Relaxed surfaces of Ni7ZnP2 (I4/mmm)

Miller indices refer to the conventional cell with roughly a = 3.6 Å, c = 17.7 Å. A slab's termination, or an adsorbate's site, needn't be the most stable one. Unless it was free, the lattice is the bulk crystal's, which may come from another functional.

A (116) slab (35 Ni, 10 P and 5 Zn atoms), relaxed in RPBE:
50
Lattice="5.2048 0 0 0 11.8624 0 0 0 22.257" pbc="T T F"
Ni 1.311 1.146 7.132
Ni 3.894 1.146 7.132
P 0 11.18 7.1
Zn 0 3.323 7.177
P 0 7.36 7.222
Ni 2.602 3.31 7.346
Ni 1.216 9.263 7.304
Ni 3.989 9.263 7.304
Ni 1.264 5.527 7.472
Ni 3.94 5.527 7.472
Ni 1.307 11.252 8.934
Ni 3.898 11.252 8.934
P 2.602 9.443 9.032
Ni 1.304 7.504 9.139
Ni 3.901 7.504 9.139
Ni 0 1.612 9.239
P 2.602 5.612 9.216
Zn 2.602 1.595 9.258
Ni 1.3 3.818 9.433
Ni 3.905 3.818 9.433
Ni 1.301 9.501 10.848
Ni 3.904 9.501 10.848
P 0 7.7 11.03
Ni 1.306 5.804 11.129
Ni 3.899 5.804 11.129
Zn 0 11.736 11.129
Ni 2.602 11.736 11.129
P 0 3.909 11.227
Ni 1.301 2.108 11.409
Ni 3.904 2.108 11.409
Ni 1.3 7.791 12.824
Ni 3.905 7.791 12.824
P 2.602 5.997 13.041
Ni 0 9.997 13.018
Zn 2.602 10.013 12.999
Ni 1.304 4.105 13.118
Ni 3.901 4.105 13.118
P 2.602 2.166 13.225
Ni 1.307 0.357 13.323
Ni 3.898 0.357 13.323
Ni 1.264 6.082 14.785
Ni 3.94 6.082 14.785
Ni 2.602 8.298 14.911
Ni 1.216 2.346 14.953
Ni 3.989 2.346 14.953
P 0 4.248 15.035
Zn 0 8.286 15.08
Ni 1.311 10.463 15.125
Ni 3.894 10.463 15.125
P 0 0.429 15.157

A (116) slab with N added as an adsorbate (1 N, 70 Ni, 20 P and 10 Zn atoms), relaxed in RPBE with the first 56 atoms held:
101
Lattice="10.4096 0 0 0 11.8624 0 0 0 22.257" pbc="T T F"
P 0 11.18 5.85
P 5.205 11.18 5.85
Ni 1.311 1.146 5.882
Ni 3.894 1.146 5.882
Ni 6.516 1.146 5.882
Ni 9.099 1.146 5.882
Zn 0 3.323 5.927
Zn 5.205 3.323 5.927
P 0 7.36 5.972
P 5.205 7.36 5.972
Ni 2.602 3.31 6.096
Ni 7.807 3.31 6.096
Ni 1.216 9.263 6.054
Ni 3.989 9.263 6.054
Ni 6.421 9.263 6.054
Ni 9.194 9.263 6.054
Ni 1.264 5.527 6.222
Ni 3.94 5.527 6.222
Ni 6.469 5.527 6.222
Ni 9.145 5.527 6.222
Ni 1.307 11.252 7.684
Ni 3.898 11.252 7.684
Ni 6.511 11.252 7.684
Ni 9.103 11.252 7.684
P 2.602 9.443 7.782
P 7.807 9.443 7.782
Ni 1.304 7.504 7.889
Ni 3.901 7.504 7.889
Ni 6.508 7.504 7.889
Ni 9.106 7.504 7.889
Ni 0 1.612 7.989
Zn 2.602 1.595 8.008
Ni 5.205 1.612 7.989
Zn 7.807 1.595 8.008
P 2.602 5.612 7.966
P 7.807 5.612 7.966
Ni 1.3 3.818 8.183
Ni 3.905 3.818 8.183
Ni 6.505 3.818 8.183
Ni 9.11 3.818 8.183
Ni 1.301 9.501 9.598
Ni 3.904 9.501 9.598
Ni 6.506 9.501 9.598
Ni 9.108 9.501 9.598
P 0 7.7 9.78
P 5.205 7.7 9.78
Ni 1.306 5.804 9.879
Ni 3.899 5.804 9.879
Ni 6.511 5.804 9.879
Ni 9.104 5.804 9.879
Zn 0 11.736 9.879
Ni 2.602 11.736 9.879
Zn 5.205 11.736 9.879
Ni 7.807 11.736 9.879
P 0 3.909 9.977
P 5.205 3.909 9.977
Ni 1.3 2.102 10.17
Ni 3.906 2.101 10.17
Ni 6.505 2.11 10.151
Ni 9.11 2.109 10.151
Ni 1.301 7.803 11.59
Ni 3.904 7.804 11.59
Ni 6.505 7.79 11.567
Ni 9.11 7.79 11.567
Zn 7.807 10.017 11.742
P 2.603 6 11.783
P 7.808 5.996 11.782
Ni 0.006 10.004 11.782
Zn 2.603 10.022 11.76
Ni 5.199 10.004 11.782
Ni 1.309 4.107 11.862
Ni 3.898 4.107 11.862
Ni 6.509 4.112 11.86
Ni 9.108 4.112 11.861
P 2.604 2.15 11.984
P 7.808 2.182 11.961
Ni 1.29 0.342 12.101
Ni 3.917 0.341 12.102
Ni 6.518 0.372 12.063
Ni 9.098 0.372 12.063
Ni 1.267 6.085 13.528
Ni 3.94 6.085 13.528
Ni 6.487 6.071 13.54
Ni 9.131 6.071 13.539
Ni 1.202 2.359 13.696
Ni 4.007 2.359 13.695
Ni 6.443 2.377 13.701
Ni 9.175 2.377 13.7
Ni 7.808 8.301 13.655
P 0.006 4.265 13.779
P 5.202 4.265 13.779
Ni 2.601 8.274 13.795
Zn 5.267 8.259 13.802
Zn 10.348 8.26 13.802
P 5.257 0.467 13.919
P 10.36 0.466 13.918
Ni 6.534 10.48 13.866
Ni 9.081 10.481 13.867
Ni 1.236 10.461 14.008
Ni 3.97 10.463 14.007
N 2.604 9.714 14.82

A (116) slab with O added as an adsorbate (70 Ni, 1 O, 20 P and 10 Zn atoms), relaxed in RPBE with the first 56 atoms held:
101
Lattice="10.4096 0 0 0 11.8624 0 0 0 22.257" pbc="T T F"
P 0 11.18 5.85
P 5.205 11.18 5.85
Ni 1.311 1.146 5.882
Ni 3.894 1.146 5.882
Ni 6.516 1.146 5.882
Ni 9.099 1.146 5.882
Zn 0 3.323 5.927
Zn 5.205 3.323 5.927
P 0 7.36 5.972
P 5.205 7.36 5.972
Ni 2.602 3.31 6.096
Ni 7.807 3.31 6.096
Ni 1.216 9.263 6.054
Ni 3.989 9.263 6.054
Ni 6.421 9.263 6.054
Ni 9.194 9.263 6.054
Ni 1.264 5.527 6.222
Ni 3.94 5.527 6.222
Ni 6.469 5.527 6.222
Ni 9.145 5.527 6.222
Ni 1.307 11.252 7.684
Ni 3.898 11.252 7.684
Ni 6.511 11.252 7.684
Ni 9.103 11.252 7.684
P 2.602 9.443 7.782
P 7.807 9.443 7.782
Ni 1.304 7.504 7.889
Ni 3.901 7.504 7.889
Ni 6.508 7.504 7.889
Ni 9.106 7.504 7.889
Ni 0 1.612 7.989
Zn 2.602 1.595 8.008
Ni 5.205 1.612 7.989
Zn 7.807 1.595 8.008
P 2.602 5.612 7.966
P 7.807 5.612 7.966
Ni 1.3 3.818 8.183
Ni 3.905 3.818 8.183
Ni 6.505 3.818 8.183
Ni 9.11 3.818 8.183
Ni 1.301 9.501 9.598
Ni 3.904 9.501 9.598
Ni 6.506 9.501 9.598
Ni 9.108 9.501 9.598
P 0 7.7 9.78
P 5.205 7.7 9.78
Ni 1.306 5.804 9.879
Ni 3.899 5.804 9.879
Ni 6.511 5.804 9.879
Ni 9.104 5.804 9.879
Zn 0 11.736 9.879
Ni 2.602 11.736 9.879
Zn 5.205 11.736 9.879
Ni 7.807 11.736 9.879
P 0 3.909 9.977
P 5.205 3.909 9.977
Ni 1.3 2.105 10.162
Ni 3.905 2.105 10.162
Ni 6.506 2.11 10.154
Ni 9.109 2.11 10.154
Ni 1.305 7.801 11.589
Ni 3.899 7.801 11.589
Ni 6.505 7.788 11.566
Ni 9.109 7.788 11.566
Zn 7.807 10.014 11.737
P 2.602 6.001 11.779
P 7.807 5.993 11.785
Ni 0.009 10.008 11.786
Zn 2.602 10.017 11.787
Ni 5.196 10.008 11.786
Ni 1.308 4.105 11.859
Ni 3.896 4.105 11.859
Ni 6.507 4.107 11.865
Ni 9.108 4.107 11.865
P 2.602 2.146 11.974
P 7.807 2.178 11.971
Ni 1.293 0.342 12.084
Ni 3.912 0.342 12.084
Ni 6.517 0.368 12.061
Ni 9.098 0.368 12.061
Ni 1.273 6.087 13.526
Ni 3.932 6.087 13.526
Ni 6.475 6.069 13.535
Ni 9.139 6.069 13.535
Ni 1.213 2.349 13.693
Ni 3.992 2.349 13.693
Ni 6.424 2.361 13.699
Ni 9.19 2.361 13.699
Ni 7.807 8.29 13.652
P 0.015 4.258 13.779
P 5.19 4.258 13.779
Ni 2.602 8.301 13.802
Zn 5.251 8.269 13.793
Zn 10.363 8.269 13.793
P 5.229 0.44 13.903
P 10.385 0.44 13.903
Ni 6.532 10.472 13.859
Ni 9.082 10.472 13.859
Ni 1.254 10.478 14.027
Ni 3.951 10.478 14.027
O 2.602 9.708 15.021

A (116) slab with O added as an adsorbate (70 Ni, 1 O, 20 P and 10 Zn atoms), relaxed in RPBE with the first 56 atoms held:
101
Lattice="10.4096 0 0 0 11.8624 0 0 0 22.257" pbc="T T F"
P 0 11.18 5.85
P 5.205 11.18 5.85
Ni 1.311 1.146 5.882
Ni 3.894 1.146 5.882
Ni 6.516 1.146 5.882
Ni 9.099 1.146 5.882
Zn 0 3.323 5.927
Zn 5.205 3.323 5.927
P 0 7.36 5.972
P 5.205 7.36 5.972
Ni 2.602 3.31 6.096
Ni 7.807 3.31 6.096
Ni 1.216 9.263 6.054
Ni 3.989 9.263 6.054
Ni 6.421 9.263 6.054
Ni 9.194 9.263 6.054
Ni 1.264 5.527 6.222
Ni 3.94 5.527 6.222
Ni 6.469 5.527 6.222
Ni 9.145 5.527 6.222
Ni 1.307 11.252 7.684
Ni 3.898 11.252 7.684
Ni 6.511 11.252 7.684
Ni 9.103 11.252 7.684
P 2.602 9.443 7.782
P 7.807 9.443 7.782
Ni 1.304 7.504 7.889
Ni 3.901 7.504 7.889
Ni 6.508 7.504 7.889
Ni 9.106 7.504 7.889
Ni 0 1.612 7.989
Zn 2.602 1.595 8.008
Ni 5.205 1.612 7.989
Zn 7.807 1.595 8.008
P 2.602 5.612 7.966
P 7.807 5.612 7.966
Ni 1.3 3.818 8.183
Ni 3.905 3.818 8.183
Ni 6.505 3.818 8.183
Ni 9.11 3.818 8.183
Ni 1.301 9.501 9.598
Ni 3.904 9.501 9.598
Ni 6.506 9.501 9.598
Ni 9.108 9.501 9.598
P 0 7.7 9.78
P 5.205 7.7 9.78
Ni 1.306 5.804 9.879
Ni 3.899 5.804 9.879
Ni 6.511 5.804 9.879
Ni 9.104 5.804 9.879
Zn 0 11.736 9.879
Ni 2.602 11.736 9.879
Zn 5.205 11.736 9.879
Ni 7.807 11.736 9.879
P 0 3.909 9.977
P 5.205 3.909 9.977
Ni 1.302 2.109 10.152
Ni 3.907 2.108 10.153
Ni 6.507 2.111 10.158
Ni 9.109 2.104 10.159
Ni 1.281 7.789 11.596
Ni 3.9 7.79 11.561
Ni 6.513 7.797 11.586
Ni 9.121 7.803 11.601
Zn 2.601 10.01 11.742
P 2.603 5.998 11.779
P 7.81 6.007 11.784
Ni 5.204 9.998 11.761
Zn 7.815 10.009 11.785
Ni 10.407 10.006 11.795
Ni 1.312 4.103 11.861
Ni 3.908 4.108 11.865
Ni 6.514 4.111 11.868
Ni 9.108 4.098 11.853
P 2.61 2.174 11.966
P 7.806 2.166 11.973
Ni 9.104 0.347 12.08
Ni 1.313 0.369 12.052
Ni 3.896 0.362 12.068
Ni 6.513 0.357 12.067
Ni 9.155 6.036 13.515
Ni 1.293 6.051 13.545
Ni 3.937 6.078 13.529
Ni 6.468 6.093 13.522
Ni 1.23 2.349 13.698
Ni 6.42 2.35 13.699
Ni 3.988 2.358 13.699
Ni 9.202 2.352 13.691
Ni 2.627 8.295 13.658
P 0.013 4.239 13.778
P 5.214 4.258 13.783
Zn 5.192 8.283 13.811
Ni 7.773 8.284 13.772
P 0.017 0.444 13.883
P 5.193 0.444 13.899
Zn 0.112 8.227 13.928
Ni 1.371 10.508 13.87
Ni 3.892 10.463 13.868
Ni 6.463 10.489 13.884
Ni 9.131 10.512 13.968
O 8.965 8.983 14.976
